Relaxed point defects in BiCuPtS3 (P212121)

Each is one defect in a periodic cell, named by the atoms that it adds and removes. Nearby atoms may have rearranged, and its site needn't be the most stable one. Unless it was free, the lattice is the bulk crystal's, which may come from another functional.

One Pt vacancy (Bi16Cu16Pt15S48, charge -1, atomic moments summing to 0.8 μB), relaxed in r2SCAN:
95
Lattice="9.9107 -7.752 0 -9.9107 -7.752 0 0 0 -12.637" pbc="T T T"
Cu -5.068 -10.707 -11.887
Cu 4.841 -10.718 -11.862
Cu -0.122 -2.962 -11.865
Cu -0.077 -10.708 -11.823
S -1.317 -8.804 -11.554
S -1.307 -12.612 -11.502
S 3.654 -12.62 -11.495
S -6.274 -8.807 -11.534
S 3.673 -8.792 -11.548
S -1.299 -4.867 -11.512
S 3.665 -4.859 -11.516
S -1.325 -1.057 -11.535
Bi 0.454 -14.585 -10.979
Bi -4.515 -6.817 -10.974
Bi 0.457 -6.841 -10.983
Bi 5.439 -6.803 -10.952
S -3.678 -10.709 -10.075
S 1.317 -10.702 -10.06
S -3.669 -2.965 -10.062
S 1.289 -2.961 -10.068
Pt -2.526 -12.661 -9.477
Pt 2.457 -12.643 -9.468
Pt -7.42 -8.786 -9.475
Pt -2.479 -8.776 -9.497
Pt 2.508 -8.78 -9.504
Pt 7.442 -8.787 -9.475
Pt -2.498 -4.904 -9.477
Pt 2.46 -4.896 -9.483
S -6.278 -6.833 -8.878
S -1.306 -6.838 -8.893
S 3.661 -6.829 -8.901
S 8.594 -6.838 -8.889
Bi -5.408 -10.678 -7.963
Bi -0.57 -10.702 -7.969
Bi 4.481 -10.726 -7.973
Bi -0.463 -2.96 -7.974
S -3.666 -8.726 -7.47
S 1.286 -8.744 -7.482
S 1.27 -12.669 -7.423
S -8.627 -8.743 -7.446
S 6.237 -8.75 -7.444
S -3.646 -4.934 -7.422
S 1.313 -4.931 -7.428
S 6.252 -4.932 -7.415
Cu 0.112 -14.59 -7.094
Cu -4.841 -6.837 -7.095
Cu 0.126 -6.842 -7.098
Cu 5.065 -6.845 -7.097
Cu 2.499 -12.602 -5.487
Cu -2.325 -12.489 -5.544
Cu -2.379 -4.803 -5.536
Cu 2.575 -4.778 -5.546
S -1.05 -10.64 -5.349
S -1.165 -14.454 -5.219
S 3.728 -10.683 -5.195
S -6.147 -10.635 -5.199
S -6.091 -6.709 -5.222
S -1.133 -6.687 -5.215
S 3.776 -6.707 -5.224
S -1.193 -2.9 -5.199
Bi -7.898 -8.652 -4.656
Bi 2.005 -8.664 -4.72
Bi 6.962 -8.676 -4.664
Bi -2.748 -8.777 -4.617
S -3.75 -12.529 -3.753
S 1.109 -12.552 -3.7
S -3.783 -4.809 -3.737
S 1.196 -4.785 -3.729
Pt -4.926 -10.597 -3.171
Pt 4.971 -10.606 -3.177
Pt -4.984 -6.73 -3.15
Pt 4.943 -6.716 -3.175
Pt 0.025 -2.848 -3.169
Pt -0.031 -14.503 -3.149
Pt -0.013 -6.706 -3.138
S -6.137 -8.672 -2.586
S -1.069 -8.706 -2.597
S 3.779 -8.664 -2.608
S -1.202 -0.942 -2.587
Bi -2.005 -12.545 -1.654
Bi 2.826 -12.485 -1.706
Bi -2.029 -4.821 -1.659
Bi 2.954 -4.774 -1.658
S 1.166 -14.53 -1.106
S 6.098 -10.58 -1.107
S -3.782 -10.547 -1.112
S -3.797 -6.76 -1.104
S 1.214 -6.756 -1.113
S 6.179 -6.738 -1.149
S 1.152 -2.813 -1.101
S 1.197 -10.566 -0.989
Cu -2.518 -8.627 -0.868
Cu -7.535 -8.656 -0.778
Cu 2.382 -8.695 -0.786
Cu 7.317 -8.673 -0.781

One interstitial S atom (Bi16Cu16Pt16S49, charge -2), loosely relaxed in r2SCAN:
97
Lattice="9.9107 -7.752 0 -9.9107 -7.752 0 0 0 -12.637" pbc="T T T"
Bi -0.581 -14.631 -11.889
Cu -4.994 -10.775 -11.869
Cu 4.915 -10.668 -11.865
Cu 0.017 -10.594 -11.849
Cu 0.005 -3.102 -11.849
S -1.559 -12.161 -11.522
S -6.113 -8.864 -11.546
S -1.299 -8.771 -11.48
S 3.673 -8.809 -11.515
S -1.286 -4.947 -11.461
S 3.702 -4.889 -11.494
S -6.07 -4.84 -11.529
S -1.597 -1.551 -11.507
Bi -4.375 -6.853 -10.99
Bi 0.468 -6.845 -10.921
Bi 5.453 -6.844 -10.897
S -8.355 -6.85 -10.694
S 1.384 -10.749 -10.051
S -3.738 -10.642 -9.968
S -3.742 -3.062 -9.957
S 1.38 -2.954 -10.046
Pt 2.641 -12.675 -9.461
Pt 2.526 -8.794 -9.457
Pt 2.487 -4.923 -9.461
Pt -2.629 -12.595 -9.443
Pt 7.344 -8.895 -9.403
Pt -7.249 -8.794 -9.447
Pt -2.446 -8.78 -9.402
Pt -2.495 -4.95 -9.41
S 8.501 -6.852 -9.159
S -6.027 -6.853 -8.828
S -1.251 -6.853 -8.81
S 3.69 -6.851 -8.848
Bi 4.305 -10.875 -8.031
Bi -0.412 -10.798 -7.983
Bi -5.585 -10.623 -8.012
Bi -0.414 -2.895 -7.984
Cu 0.034 -14.609 -7.36
S 1.36 -12.76 -7.446
S -3.637 -8.794 -7.37
S 1.304 -8.776 -7.428
S 6.226 -8.755 -7.358
S -8.565 -8.706 -7.444
S -3.625 -4.923 -7.361
S 1.323 -4.935 -7.411
S 6.241 -4.94 -7.367
Cu -4.703 -6.861 -6.988
Cu 0.16 -6.856 -7.011
Cu 5.078 -6.845 -7.008
Cu 2.623 -12.498 -5.603
Cu -2.361 -12.539 -5.544
Cu 2.582 -4.778 -5.527
Cu -2.325 -4.746 -5.525
S -1.128 -14.433 -5.347
S -6.166 -10.621 -5.172
S -1.181 -10.642 -5.188
S 3.776 -10.608 -5.17
S -6.082 -6.661 -5.214
S -1.131 -6.669 -5.171
S 3.782 -6.682 -5.187
S -1.137 -2.86 -5.193
Bi 7.01 -8.608 -4.774
Bi -7.9 -8.621 -4.659
Bi -2.929 -8.662 -4.648
Bi 2.018 -8.686 -4.644
S 1.252 -12.508 -3.786
S -3.78 -12.538 -3.739
S -3.741 -4.774 -3.727
S 1.206 -4.789 -3.705
Pt 0.088 -14.471 -3.3
Pt -4.935 -10.573 -3.175
Pt 0.056 -10.595 -3.172
Pt 4.964 -10.606 -3.155
Pt -4.938 -6.712 -3.158
Pt 0.061 -2.828 -3.151
Pt -0.002 -6.71 -3.109
Pt 4.934 -6.713 -3.136
S -6.115 -8.653 -2.58
S -1.145 -8.674 -2.561
S 3.778 -8.666 -2.565
S -1.113 -0.874 -2.615
Bi 3.027 -12.528 -1.667
Bi -2.046 -12.452 -1.648
Bi -1.976 -4.76 -1.641
Bi 2.987 -4.79 -1.638
S -8.588 -6.789 -1.341
S 1.197 -10.569 -1.107
S 6.122 -10.568 -1.13
S -3.786 -10.527 -1.121
S -3.702 -6.758 -1.147
S 1.222 -6.747 -1.084
S 6.163 -6.744 -1.111
S 1.194 -2.803 -1.076
Cu 7.301 -8.67 -0.876
Cu -2.535 -8.656 -0.754
Cu -7.47 -8.675 -0.725
Cu 2.389 -8.657 -0.748

One interstitial Cu atom (Bi16Cu17Pt16S48, charge +1), loosely relaxed in r2SCAN:
97
Lattice="9.9107 -7.752 0 -9.9107 -7.752 0 0 0 -12.637" pbc="T T T"
Cu 1.508 -12.505 -12.554
Cu -5.076 -10.732 -11.856
Cu 4.844 -10.69 -11.868
Cu -0.132 -2.989 -11.857
Cu -0.165 -10.747 -11.834
S -1.297 -12.682 -11.469
S 3.611 -12.576 -11.52
S -6.278 -8.834 -11.514
S -1.336 -8.827 -11.525
S 3.638 -8.803 -11.503
S -1.313 -4.891 -11.506
S 3.645 -4.87 -11.487
S -1.375 -1.116 -11.51
Bi -4.537 -6.852 -10.988
Bi 0.45 -6.85 -10.961
Bi 5.396 -6.827 -10.95
Bi 0.425 -14.75 -10.863
S -3.664 -10.73 -10.051
S -3.689 -2.986 -10.051
S 1.271 -10.695 -10.026
S 1.278 -2.975 -10.049
Pt 2.447 -12.644 -9.455
Pt -7.432 -8.793 -9.461
Pt -2.477 -8.788 -9.469
Pt -2.526 -4.929 -9.477
Pt 2.444 -4.913 -9.456
Pt -2.513 -12.675 -9.442
Pt 2.497 -8.781 -9.447
Pt 7.41 -8.811 -9.442
S -6.269 -6.836 -8.885
S -1.312 -6.847 -8.881
S 3.65 -6.835 -8.861
S 8.572 -6.867 -8.831
Bi -5.414 -10.725 -7.957
Bi 4.481 -10.729 -7.959
Bi -0.476 -2.978 -7.959
Bi -0.483 -10.705 -7.942
S 1.284 -12.698 -7.42
S 6.224 -8.76 -7.407
S -3.664 -8.749 -7.427
S 1.287 -8.744 -7.421
S -3.644 -4.943 -7.409
S 1.302 -4.942 -7.4
S 6.256 -4.944 -7.387
S 1.281 -1.002 -7.43
Cu 0.11 -14.607 -7.054
Cu -4.839 -6.846 -7.094
Cu 0.105 -6.844 -7.082
Cu 5.06 -6.847 -7.06
Cu 2.578 -12.533 -5.577
Cu -2.373 -12.536 -5.516
Cu -2.357 -4.775 -5.543
Cu 2.572 -4.779 -5.522
S -1.146 -14.431 -5.183
S -6.152 -10.639 -5.183
S -1.193 -10.642 -5.165
S 3.74 -10.629 -5.194
S -6.125 -6.693 -5.23
S -1.154 -6.686 -5.199
S 3.793 -6.679 -5.188
S -1.188 -2.877 -5.174
Bi -7.909 -8.681 -4.665
Bi -2.934 -8.657 -4.656
Bi 2.004 -8.64 -4.658
Bi 6.984 -8.66 -4.646
S 1.179 -12.527 -3.754
S -3.778 -12.537 -3.713
S -3.755 -4.782 -3.749
S 1.176 -4.778 -3.711
Pt 4.962 -10.586 -3.169
Pt -4.98 -6.72 -3.167
Pt -0.004 -14.445 -3.121
Pt -4.949 -10.597 -3.15
Pt 0.02 -10.595 -3.144
Pt -0.012 -6.715 -3.135
Pt 4.925 -6.704 -3.125
Pt 0.027 -2.823 -3.146
S -6.147 -8.665 -2.579
S -1.176 -8.666 -2.571
S 3.767 -8.654 -2.569
S 8.745 -8.64 -2.556
Bi 3.192 -12.542 -2.003
Bi -2.036 -12.541 -1.623
Bi -1.996 -4.79 -1.648
Bi 2.937 -4.782 -1.625
S 1.227 -14.483 -1.092
S -3.812 -10.56 -1.089
S 6.11 -10.563 -1.103
S 1.171 -10.54 -1.081
S -3.758 -6.764 -1.134
S 1.191 -6.755 -1.103
S 6.134 -6.756 -1.095
S 1.152 -2.807 -1.082
Cu -7.533 -8.658 -0.756
Cu -2.586 -8.66 -0.777
Cu 7.316 -8.652 -0.779
Cu 2.393 -8.632 -0.742

One interstitial Bi atom (Bi17Cu16Pt16S48, charge +3), loosely relaxed in r2SCAN:
97
Lattice="9.9107 -7.752 0 -9.9107 -7.752 0 0 0 -12.637" pbc="T T T"
Bi 1.191 -4.987 -12.125
Cu -0.145 -10.849 -11.85
Cu 4.815 -10.769 -11.853
Cu -4.99 -10.651 -11.861
Cu -0.313 -2.809 -11.838
S -1.507 -4.802 -11.553
S -1.345 -12.71 -11.472
S -1.444 -9.013 -11.487
S 3.626 -8.873 -11.477
S -6.253 -8.814 -11.495
S 8.491 -8.706 -11.504
S -6.277 -4.911 -11.475
S 3.855 -4.843 -11.405
Bi -4.513 -6.835 -10.951
Bi 0.451 -14.587 -10.913
Bi 5.456 -6.949 -10.907
Bi 0.401 -7.456 -10.59
S -3.691 -10.772 -9.991
S 1.25 -10.804 -10.025
S -3.697 -2.977 -10.031
S 1.284 -2.94 -10.007
Pt -7.411 -8.786 -9.452
Pt -2.525 -12.715 -9.424
Pt 2.439 -12.711 -9.436
Pt -2.532 -8.868 -9.383
Pt 2.452 -8.855 -9.415
Pt 7.418 -8.801 -9.423
Pt -2.545 -4.914 -9.441
Pt 2.513 -4.909 -9.401
S -6.248 -6.866 -8.85
S -1.398 -6.877 -8.795
S 3.654 -6.891 -8.843
S 8.608 -6.876 -8.815
Bi -5.453 -10.773 -7.918
Bi -0.509 -10.821 -7.91
Bi 4.467 -10.738 -7.941
Bi -0.492 -2.973 -7.9
S 1.298 -12.743 -7.386
S -3.716 -8.783 -7.372
S 1.245 -8.822 -7.381
S 6.243 -8.803 -7.385
S 1.274 -4.986 -7.423
S 6.253 -4.979 -7.374
S -3.671 -4.95 -7.388
S 1.3 -1.029 -7.415
Cu 0.114 -6.896 -7.051
Cu 5.085 -6.894 -7.073
Cu -4.849 -6.848 -7.055
Cu 0.125 -14.644 -7.022
Cu 2.59 -4.801 -5.61
Cu -2.353 -12.557 -5.529
Cu 2.555 -12.574 -5.516
Cu -2.405 -4.808 -5.521
S -1.162 -14.468 -5.177
S -6.16 -10.656 -5.18
S -1.194 -10.664 -5.155
S 3.732 -10.675 -5.207
S -6.137 -6.717 -5.195
S -1.186 -6.697 -5.212
S 3.776 -6.725 -5.232
S -1.22 -2.917 -5.172
Bi -7.916 -8.671 -4.653
Bi -2.927 -8.682 -4.641
Bi 1.985 -8.706 -4.641
Bi 6.968 -8.683 -4.649
S 1.192 -4.793 -3.795
S 1.165 -12.589 -3.704
S -3.824 -4.835 -3.748
S 6.161 -4.824 -3.742
Pt -4.929 -10.615 -3.167
Pt 4.965 -10.625 -3.201
Pt 0.025 -6.751 -3.208
Pt 4.92 -6.757 -3.169
Pt 0.014 -2.861 -3.172
Pt -0.043 -14.515 -3.113
Pt 0.031 -10.628 -3.138
Pt -5.001 -6.762 -3.141
S -6.154 -8.703 -2.567
S -1.145 -8.674 -2.569
S 3.777 -8.725 -2.594
S -1.205 -0.961 -2.558
Bi 3.236 -4.826 -2.07
Bi -2.12 -4.802 -1.653
Bi -1.995 -12.601 -1.634
Bi 2.92 -12.605 -1.626
S 1.377 -6.922 -1.325
S 1.166 -14.543 -1.079
S -3.766 -10.584 -1.106
S 1.133 -10.638 -1.064
S 6.046 -10.597 -1.114
S -3.798 -6.793 -1.105
S 6.122 -6.791 -1.117
S 1.147 -2.72 -1.135
Cu -2.584 -8.667 -0.801
Cu 7.274 -8.709 -0.784
Cu 2.445 -8.831 -0.746
Cu -7.496 -8.633 -0.725

One interstitial Bi atom (Bi17Cu16Pt16S48, charge +1), loosely relaxed in r2SCAN:
97
Lattice="9.9107 -7.752 0 -9.9107 -7.752 0 0 0 -12.637" pbc="T T T"
Cu -0.224 -10.731 -11.965
Cu -5.084 -10.693 -11.94
Cu 4.831 -10.705 -11.948
Cu -0.083 -2.963 -11.899
S 3.631 -8.777 -11.651
S -1.35 -12.64 -11.566
S 3.656 -12.609 -11.59
S -6.263 -8.785 -11.563
S -1.323 -8.797 -11.582
S -1.271 -4.85 -11.573
S 3.644 -4.828 -11.552
S -1.271 -1.056 -11.592
Bi 0.444 -14.552 -11.008
Bi 0.533 -6.899 -11.001
Bi -4.483 -6.828 -11.025
Bi 5.396 -6.795 -11.039
S 1.178 -10.698 -10.184
S -3.584 -3.021 -10.164
S -3.681 -10.708 -10.13
S 1.29 -2.909 -10.09
Pt 2.415 -12.642 -9.572
Pt 7.462 -8.782 -9.575
Pt 2.381 -8.695 -9.62
Pt -2.531 -12.658 -9.528
Pt -2.446 -8.8 -9.525
Pt -7.409 -8.74 -9.512
Pt -2.439 -4.98 -9.542
Pt 2.446 -4.857 -9.522
S -1.223 -6.887 -8.961
S 3.601 -6.789 -8.961
S -6.243 -6.793 -8.936
S 8.583 -6.836 -8.935
Bi 4.128 -10.592 -8.702
Bi -5.424 -10.707 -8.032
Bi -0.516 -10.676 -8.031
Bi -0.428 -2.925 -8.001
S 6.17 -8.59 -7.644
S 1.258 -12.673 -7.517
S -3.654 -8.803 -7.489
S -8.599 -8.716 -7.474
S 1.276 -8.749 -7.508
S 1.31 -4.917 -7.46
S 6.253 -4.914 -7.466
S -3.318 -5.35 -7.421
Cu 0.1 -14.592 -7.133
Cu -4.905 -6.935 -7.103
Cu 0.138 -6.833 -7.113
Cu 4.995 -6.752 -7.126
Bi 5.653 -10.917 -6.277
Cu 2.427 -12.694 -5.609
Cu -2.379 -12.525 -5.595
Cu 2.576 -4.778 -5.582
Cu -2.142 -4.831 -5.432
S -6.133 -6.715 -5.25
S -1.12 -14.393 -5.232
S -6.158 -10.632 -5.238
S -1.209 -10.625 -5.23
S -1.086 -6.753 -5.21
S 3.795 -6.672 -5.242
S -1.128 -2.836 -5.198
S 3.379 -10.743 -4.891
Bi -7.91 -8.697 -4.688
Bi -2.957 -8.665 -4.691
Bi 1.896 -8.525 -4.636
Bi 7.009 -8.484 -4.587
S -3.768 -12.534 -3.784
S 1.204 -4.787 -3.752
S 1.113 -12.574 -3.737
S -3.833 -4.789 -3.717
Pt -4.941 -10.595 -3.21
Pt -0.012 -10.595 -3.194
Pt -4.996 -6.734 -3.182
Pt 0.012 -6.731 -3.156
Pt 4.95 -6.718 -3.188
Pt 0.054 -2.841 -3.168
Pt -0.047 -14.466 -3.123
Pt 4.833 -10.607 -3.052
S -6.153 -8.677 -2.611
S -1.19 -8.664 -2.601
S 3.717 -8.612 -2.585
S -1.171 -0.931 -2.571
Bi -2.009 -12.515 -1.698
Bi 2.914 -12.516 -1.696
Bi 2.962 -4.77 -1.676
Bi -2.012 -4.777 -1.605
S -3.808 -10.548 -1.154
S -3.776 -6.76 -1.154
S 6.157 -6.747 -1.159
S 1.183 -14.517 -1.117
S 1.124 -10.543 -1.137
S 6.147 -10.53 -1.122
S 1.184 -6.706 -1.133
S 1.187 -2.816 -1.112
Cu -7.536 -8.655 -0.792
Cu -2.595 -8.651 -0.803
Cu 2.302 -8.618 -0.814
Cu 7.33 -8.633 -0.777

One interstitial Bi atom (Bi17Cu16Pt16S48, charge +2, atomic moments summing to 0.8 μB), loosely relaxed in r2SCAN:
97
Lattice="9.9107 -7.752 0 -9.9107 -7.752 0 0 0 -12.637" pbc="T T T"
Bi 1.06 -5.161 -12.006
Cu 4.839 -10.776 -11.861
Cu -5.011 -10.678 -11.862
Cu -0.237 -2.808 -11.891
Cu -0.131 -10.82 -11.838
S -1.559 -4.725 -11.59
S -1.333 -12.688 -11.467
S -1.488 -9.006 -11.531
S 3.655 -8.881 -11.46
S -6.272 -8.831 -11.521
S 8.521 -8.722 -11.509
S -6.264 -4.916 -11.481
S 3.831 -4.879 -11.425
Bi -4.506 -6.856 -10.971
Bi 0.45 -14.585 -10.926
Bi 5.469 -6.941 -10.897
Bi 0.421 -7.601 -10.498
S -3.701 -10.79 -10.001
S 1.292 -10.816 -10.012
S -3.702 -2.966 -10.024
S 1.296 -2.963 -10.007
Pt -7.401 -8.807 -9.457
Pt -2.555 -4.907 -9.46
Pt -2.516 -12.72 -9.422
Pt 2.443 -12.747 -9.447
Pt -2.553 -8.879 -9.402
Pt 2.539 -8.897 -9.364
Pt 7.441 -8.805 -9.425
Pt 2.523 -4.931 -9.399
S -6.228 -6.893 -8.863
S -1.423 -6.874 -8.815
S 3.685 -6.9 -8.819
S 8.625 -6.877 -8.816
Bi -5.455 -10.782 -7.919
Bi -0.476 -10.833 -7.903
Bi 4.452 -10.723 -7.948
Bi -0.492 -2.984 -7.919
S 1.317 -12.762 -7.385
S -3.703 -8.813 -7.372
S 6.254 -8.802 -7.388
S -3.657 -4.971 -7.398
S 1.274 -5.002 -7.422
S 6.258 -4.981 -7.37
S 1.306 -1.044 -7.42
S 1.28 -8.841 -7.343
Cu -4.834 -6.874 -7.061
Cu 0.113 -6.918 -7.079
Cu 0.129 -14.66 -7.02
Cu 5.099 -6.896 -7.026
Cu 2.584 -4.804 -5.597
Cu 2.573 -12.552 -5.513
Cu -2.358 -12.548 -5.524
Cu -2.401 -4.799 -5.533
S -1.165 -14.458 -5.181
S -6.17 -10.653 -5.183
S -1.197 -10.654 -5.157
S 3.736 -10.645 -5.189
S -6.136 -6.71 -5.217
S -1.19 -6.696 -5.228
S 3.777 -6.717 -5.198
S -1.237 -2.894 -5.192
Bi -7.925 -8.673 -4.657
Bi -2.943 -8.68 -4.644
Bi 1.985 -8.699 -4.613
Bi 6.944 -8.667 -4.646
S -3.829 -4.81 -3.763
S 1.178 -4.769 -3.795
S 1.17 -12.561 -3.711
S 6.148 -4.811 -3.732
Pt -4.953 -10.615 -3.163
Pt 4.957 -10.605 -3.182
Pt -5 -6.745 -3.166
Pt 0.014 -6.731 -3.22
Pt -0.002 -2.832 -3.192
Pt -0.038 -14.483 -3.12
Pt 0.015 -10.612 -3.138
Pt 4.919 -6.733 -3.134
S -6.156 -8.683 -2.581
S -1.155 -8.655 -2.578
S 3.782 -8.703 -2.554
S 8.709 -8.68 -2.573
Bi 3.157 -4.786 -1.994
Bi -2.104 -4.791 -1.679
Bi -2.006 -12.578 -1.635
Bi 2.927 -12.587 -1.63
S 1.377 -6.923 -1.346
S 1.153 -2.743 -1.164
S 1.167 -14.522 -1.085
S -3.789 -10.57 -1.111
S 1.137 -10.624 -1.065
S 6.072 -10.583 -1.118
S -3.81 -6.763 -1.127
S 6.13 -6.772 -1.097
Cu 7.293 -8.688 -0.787
Cu -7.526 -8.635 -0.759
Cu -2.622 -8.645 -0.832
Cu 2.43 -8.814 -0.702

One interstitial Pt atom (Bi16Cu16Pt17S48, charge +2), loosely relaxed in r2SCAN:
97
Lattice="9.9107 -7.752 0 -9.9107 -7.752 0 0 0 -12.637" pbc="T T T"
Pt 0.079 -8.223 -12.496
Cu -5.073 -10.705 -11.87
Cu -0.125 -10.748 -11.892
Cu 4.873 -10.692 -11.859
Cu -0.103 -2.918 -11.859
S -1.3 -12.622 -11.508
S 3.661 -12.591 -11.533
S -1.705 -9.135 -11.529
S -6.248 -8.785 -11.536
S 3.691 -8.786 -11.525
S 3.67 -4.856 -11.516
S -1.291 -4.805 -11.469
S -1.3 -1.02 -11.535
Bi 0.491 -14.579 -10.967
Bi -4.503 -6.782 -10.99
Bi 5.444 -6.804 -10.972
Bi 0.575 -6.533 -10.585
S 1.319 -10.677 -10.074
S 1.325 -2.913 -10.061
S -3.739 -10.75 -10.011
S -3.642 -2.925 -10.05
Pt -2.501 -12.647 -9.466
Pt 2.458 -12.631 -9.498
Pt 7.488 -8.756 -9.468
Pt -7.393 -8.743 -9.481
Pt 2.524 -8.741 -9.482
Pt -2.527 -4.878 -9.451
Pt -2.542 -8.826 -9.413
Pt 2.533 -4.826 -9.432
S -1.39 -6.867 -8.851
S -6.245 -6.794 -8.909
S 3.707 -6.809 -8.869
S 8.644 -6.808 -8.885
Bi -0.437 -10.705 -7.983
Bi 4.509 -10.655 -7.965
Bi -0.437 -2.9 -7.962
Bi -5.486 -10.75 -7.943
S 1.306 -8.713 -7.462
S 1.331 -12.662 -7.438
S -8.582 -8.705 -7.441
S -3.729 -8.696 -7.42
S 6.292 -8.719 -7.434
S -3.662 -4.896 -7.402
S 1.316 -4.907 -7.401
S 6.276 -4.929 -7.413
Cu 0.135 -14.561 -7.083
Cu -4.892 -6.773 -7.084
Cu 0.12 -6.823 -7.1
Cu 5.099 -6.832 -7.064
Cu 2.584 -12.545 -5.563
Cu -2.371 -12.585 -5.536
Cu -2.382 -4.791 -5.54
Cu 2.588 -4.805 -5.537
S -1.184 -6.693 -5.262
S -1.141 -14.471 -5.213
S -1.18 -10.686 -5.223
S 3.784 -10.666 -5.19
S -6.17 -10.648 -5.194
S -6.114 -6.7 -5.205
S 3.799 -6.712 -5.214
S -1.179 -2.91 -5.192
Bi -7.912 -8.67 -4.657
Bi -2.943 -8.707 -4.735
Bi 2.02 -8.697 -4.71
Bi 6.991 -8.696 -4.666
S 1.197 -12.583 -3.752
S 6.112 -4.838 -3.75
S -3.755 -4.799 -3.718
S 1.208 -4.794 -3.739
Pt -0.007 -14.497 -3.153
Pt -4.974 -10.641 -3.177
Pt 0.037 -10.643 -3.202
Pt -4.958 -6.741 -3.16
Pt 0.011 -6.741 -3.244
Pt 0.036 -2.857 -3.168
Pt 4.981 -10.624 -3.147
Pt 4.922 -6.76 -3.143
S -1.15 -8.699 -2.674
S -6.136 -8.681 -2.587
S 3.758 -8.703 -2.592
S -1.166 -0.934 -2.581
Bi -2.029 -12.602 -1.683
Bi 3.004 -12.639 -1.704
Bi 3.047 -4.671 -1.698
Bi -1.991 -4.799 -1.625
S 1.189 -6.77 -1.253
S 1.201 -14.524 -1.122
S -3.828 -10.628 -1.138
S 1.174 -10.642 -1.145
S 6.133 -10.589 -1.098
S -3.744 -6.78 -1.132
S 6.141 -6.796 -1.124
S 1.177 -2.819 -1.109
Cu -2.622 -8.704 -0.941
Cu -7.527 -8.666 -0.771
Cu 2.415 -8.679 -0.81
Cu 7.343 -8.688 -0.783

One interstitial Pt atom (Bi16Cu16Pt17S48, charge +1, atomic moments summing to 0.9 μB), loosely relaxed in r2SCAN:
97
Lattice="9.9107 -7.752 0 -9.9107 -7.752 0 0 0 -12.637" pbc="T T T"
Pt 0.018 -8.149 -12.532
Cu -0.091 -10.755 -11.915
Cu -5.062 -10.707 -11.867
Cu 4.855 -10.704 -11.86
Cu -0.102 -2.927 -11.852
S -1.299 -12.639 -11.51
S 3.664 -12.604 -11.536
S -1.7 -9.162 -11.528
S -6.245 -8.791 -11.537
S 3.686 -8.789 -11.519
S 3.684 -4.862 -11.514
S -1.287 -4.809 -11.464
S -1.3 -1.033 -11.534
Bi 0.479 -14.58 -10.973
Bi -4.492 -6.798 -10.988
Bi 5.449 -6.816 -10.973
Bi 0.562 -6.573 -10.58
S 1.31 -10.677 -10.078
S -3.65 -2.943 -10.055
S 1.332 -2.92 -10.055
S -3.74 -10.758 -9.997
Pt -2.507 -12.665 -9.464
Pt 2.464 -12.629 -9.499
Pt 2.528 -8.752 -9.469
Pt 7.476 -8.773 -9.472
Pt -7.393 -8.745 -9.481
Pt -2.529 -4.89 -9.452
Pt -2.536 -8.835 -9.403
Pt 2.535 -4.84 -9.433
S -6.243 -6.798 -8.91
S 3.717 -6.819 -8.864
S 8.637 -6.828 -8.886
S -1.394 -6.878 -8.846
Bi -0.446 -10.707 -7.989
Bi 4.502 -10.677 -7.97
Bi -0.444 -2.913 -7.968
Bi -5.491 -10.773 -7.938
S 1.302 -8.723 -7.452
S 1.327 -12.668 -7.44
S 6.287 -8.751 -7.433
S -8.587 -8.717 -7.441
S -3.726 -8.719 -7.396
S -3.673 -4.907 -7.405
S 1.317 -4.913 -7.397
S 6.271 -4.946 -7.406
Cu 0.134 -14.571 -7.093
Cu 5.11 -6.862 -7.062
Cu -4.881 -6.794 -7.091
Cu 0.122 -6.828 -7.1
Cu 2.588 -12.539 -5.563
Cu -2.363 -12.557 -5.538
Cu -2.384 -4.775 -5.549
Cu 2.596 -4.793 -5.536
S -1.194 -6.682 -5.271
S -1.147 -14.458 -5.222
S -1.178 -10.664 -5.223
S 3.781 -10.653 -5.195
S -6.169 -10.637 -5.181
S -6.12 -6.695 -5.214
S 3.806 -6.701 -5.218
S -1.183 -2.893 -5.195
Bi -7.912 -8.656 -4.654
Bi -2.943 -8.685 -4.725
Bi 2.022 -8.678 -4.69
Bi 6.98 -8.678 -4.668
S 1.203 -12.586 -3.76
S -3.75 -4.798 -3.726
S 1.208 -4.781 -3.748
S 6.127 -4.82 -3.749
Pt 0.007 -6.724 -3.256
Pt -0.024 -14.487 -3.154
Pt -4.969 -10.634 -3.164
Pt 0.051 -10.643 -3.206
Pt 4.989 -10.618 -3.158
Pt -4.974 -6.724 -3.158
Pt 0.031 -2.851 -3.166
Pt 4.925 -6.739 -3.147
S -1.126 -8.694 -2.661
S -6.138 -8.673 -2.584
S 3.775 -8.695 -2.591
S -1.178 -0.929 -2.581
Bi -2.023 -12.574 -1.668
Bi 2.991 -12.623 -1.695
Bi 3.029 -4.677 -1.693
Bi -1.997 -4.792 -1.619
S 1.233 -6.775 -1.293
S 1.197 -10.649 -1.153
S 1.195 -14.524 -1.126
S -3.815 -10.601 -1.13
S 6.126 -10.579 -1.097
S -3.751 -6.766 -1.137
S 6.147 -6.78 -1.126
S 1.167 -2.804 -1.102
Cu -2.605 -8.676 -0.934
Cu -7.528 -8.659 -0.77
Cu 2.416 -8.703 -0.794
Cu 7.337 -8.672 -0.777
